Relaxed crystal structures

Hf5Zr3N2 (Ibam), relaxed in r2SCAN:
{"group": "Ibam", "cell": {"a": 8.967, "b": 12.902, "c": 6.417}, "sites": [["Hf", "4a", 0, 0, 0.25], ["Hf", "8g", 0, 0.2542, 0.25], ["Hf", "8j", 0.2467, 0.1241, 0], ["Zr", "4b", 0.5, 0, 0.25], ["Zr", "8j", 0.2466, 0.8762, 0], ["N", "8j", 0.0031, 0.6264, 0]]}

Co3Te8 (R-3), relaxed in r2SCAN:
{"group": "R-3", "cell": {"a": 9.087, "c": 10.841}, "sites": [["Co", "9d", 0.5, 0, 0.5], ["Te", "6c", 0, 0, 0.1329], ["Te", "18f", 0.0041, 0.2599, 0.6255]]}

ZrFe3 (P3m1), relaxed in r2SCAN:
{"group": "P3m1", "cell": {"a": 4.952, "c": 8.079}, "sites": [["Fe", "1b", "1/3", "2/3", 0.063], ["Zr", "1b", "1/3", "2/3", 0.4284], ["Zr", "1c", "2/3", "1/3", 0.5683], ["Zr", "1c", "2/3", "1/3", 0.9552], ["Fe", "1a", 0, 0, 0.008], ["Fe", "1a", 0, 0, 0.5093], ["Fe", "3d", 0.833, 0.167, 0.2532], ["Fe", "3d", 0.1689, 0.8311, 0.761]]}

GdHgSn2 (P4/mmm), relaxed in r2SCAN:
{"group": "P4/mmm", "cell": {"a": 4.71, "c": 4.515}, "sites": [["Gd", "1a", 0, 0, 0], ["Hg", "1c", 0.5, 0.5, 0], ["Sn", "2e", 0, 0.5, 0.5]]}
